Relaxed structures: I41md NbAs(001) on P42/mnm TaO2(100)

6 cells of NbAs(001) on 5 of TaO2(100), with [210] along [012]; the film is strained by +1.2% and −2.5% in the plane and +0.9% along its normal. The learned potential PET-MAD placed the film on the substrate, for up to three pairs of terminations. DFT then relaxed up to 6 Å on each side of the interface, with the rest of the substrate held and the rest of the film rigid, and the same atoms of each slab alone.

The interface (24 As, 24 Nb, 50 O and 25 Ta atoms), relaxed in r2SCAN+rVV10:
123
Lattice="-5.7068 4.948 0 -8.5602 -4.948 0 0 0 38.4" pbc="T T F"
O -12.837 0.385 7.596
O -9.983 0.385 7.596
O -7.13 0.385 7.596
O -4.277 0.385 7.596
O -1.423 0.385 7.596
Ta -11.409 -0.053 8.832
Ta -8.555 -0.053 8.832
Ta -5.702 -0.053 8.832
Ta -2.848 -0.053 8.832
Ta -5.702 4.895 8.832
O -9.984 -1.332 9.525
O -7.131 -1.332 9.525
O -4.277 -1.332 9.525
O -7.131 3.616 9.525
O -4.277 3.616 9.525
O -8.565 -3.665 10.183
O -11.418 1.283 10.183
O -8.565 1.283 10.183
O -5.711 1.283 10.183
O -2.858 1.283 10.183
Ta -9.988 -2.494 11.209
Ta -7.134 -2.494 11.209
Ta -9.988 2.454 11.209
Ta -7.134 2.454 11.209
Ta -4.281 2.454 11.209
O -11.418 -1.332 12.178
O -8.564 -1.332 12.178
O -5.711 -1.332 12.178
O -2.858 -1.332 12.178
O -5.711 3.616 12.178
O -7.136 -3.845 12.63
O -9.989 1.103 12.63
O -7.136 1.103 12.63
O -4.283 1.103 12.63
O -1.429 1.103 12.63
Ta -11.414 0 13.675
Ta -8.56 0 13.675
Ta -5.707 0 13.675
Ta -2.853 0 13.675
Ta 0 0 13.675
O -12.852 -1.16 14.601
O -7.14 -1.143 14.617
O -9.967 -1.106 14.681
O -4.277 -1.097 14.697
O -7.147 3.858 14.699
O -11.368 1.373 15.029
O -8.616 -3.555 15.12
O -8.567 1.404 15.1
O -5.832 1.372 15.055
O -2.807 1.408 15.146
Ta -7.048 -2.478 16.101
Ta -4.409 2.447 16.121
Ta -4.367 -2.487 16.152
Ta -9.985 -2.428 16.194
Ta -7.092 2.439 16.21
O -11.45 -1.475 16.959
O -2.911 -1.472 17.139
O -8.536 -1.434 17.074
O -5.673 3.64 17.099
O -5.736 -1.401 17.195
O -7.038 -3.905 17.438
O -9.969 0.987 17.495
O -4.286 1.054 17.529
O -7.189 1.039 17.609
O -1.409 1.148 17.707
Ta -8.428 -4.781 18.593
Ta -2.901 -0.061 18.555
Ta -8.642 0.02 18.702
Ta -5.622 -0.004 18.698
Ta -11.365 0.269 18.83
O -10.112 -1.315 19.189
O -4.303 -1.435 19.44
O -12.801 -1.148 19.447
O -7.006 3.98 19.352
O -7.195 -1.154 19.515
Nb -7.802 -2.694 20.895
Nb -11.309 -1.753 20.933
Nb -10.225 1.535 21.01
Nb -3.77 -0.264 21.097
Nb -6.998 0.498 21.105
Nb -5.904 3.933 21.111
As -1.52 1.084 21.886
As -9.175 -0.644 21.998
As -12.365 0.297 22.04
As -4.862 1.816 21.988
As -8.05 2.686 21.999
As -5.821 -1.516 22.125
Nb -8.4 -4.312 23.945
Nb -4.088 -1.844 24.021
Nb -7.472 -1.032 24.011
Nb -10.755 -0.186 23.986
Nb -3.145 1.465 23.95
Nb -6.481 2.301 24.001
As -6.257 -3.083 24.988
As -9.591 -2.265 24.971
As -1.968 -0.585 24.965
As -5.29 0.219 24.975
As -8.62 1.046 24.98
As -4.34 3.526 24.963
Nb -5.77 -1.426 26.945
Nb -9.099 -0.601 26.945
Nb -12.428 0.224 26.945
Nb -1.49 1.048 26.945
Nb -4.819 1.873 26.945
Nb -8.148 2.697 26.945
As -7.91 -2.664 27.934
As -11.239 -1.84 27.934
As -3.63 -0.19 27.934
As -6.959 0.634 27.934
As -10.287 1.459 27.934
As -6.007 3.933 27.934
Nb -6.244 -3.081 29.931
Nb -9.573 -2.256 29.931
Nb -1.964 -0.607 29.931
Nb -5.293 0.218 29.931
Nb -8.622 1.043 29.931
Nb -4.342 3.517 29.931
As -8.386 -4.318 30.878
As -4.106 -1.844 30.878
As -7.435 -1.02 30.878
As -10.764 -0.195 30.878
As -3.155 1.454 30.878
As -6.484 2.279 30.878

The strained slab of I41md NbAs(001) alone (24 As and 24 Nb atoms), relaxed in r2SCAN+rVV10:
48
Lattice="-5.7068 4.948 0 -8.5602 -4.948 0 0 0 23.04" pbc="T T F"
Nb -7.935 -2.646 6.653
Nb -11.247 -1.789 6.663
Nb -3.656 -0.173 6.671
Nb -6.979 0.635 6.667
Nb -10.328 1.446 6.664
Nb -6.037 3.969 6.667
As -5.792 -1.424 7.506
As -9.112 -0.587 7.524
As -12.464 0.243 7.524
As -1.519 1.079 7.505
As -4.837 1.902 7.49
As -8.179 2.703 7.49
Nb -8.416 -4.295 9.494
Nb -4.13 -1.825 9.487
Nb -7.453 -0.996 9.495
Nb -10.788 -0.172 9.497
Nb -3.179 1.481 9.487
Nb -6.508 2.302 9.478
As -6.27 -3.059 10.476
As -9.6 -2.232 10.476
As -1.994 -0.586 10.468
As -5.315 0.243 10.468
As -8.643 1.066 10.473
As -4.373 3.538 10.473
Nb -5.794 -1.409 12.425
Nb -9.123 -0.584 12.425
Nb -12.452 0.241 12.425
Nb -1.514 1.065 12.425
Nb -4.843 1.89 12.425
Nb -8.172 2.715 12.425
As -7.934 -2.647 13.415
As -11.263 -1.822 13.415
As -3.654 -0.173 13.415
As -6.983 0.652 13.415
As -10.312 1.476 13.415
As -6.032 3.95 13.415
Nb -6.269 -3.063 15.412
Nb -9.598 -2.239 15.412
Nb -1.989 -0.59 15.412
Nb -5.317 0.235 15.412
Nb -8.647 1.06 15.412
Nb -4.366 3.534 15.412
As -8.411 -4.301 16.358
As -4.131 -1.827 16.358
As -7.46 -1.002 16.358
As -10.789 -0.177 16.358
As -3.18 1.472 16.358
As -6.509 2.296 16.358
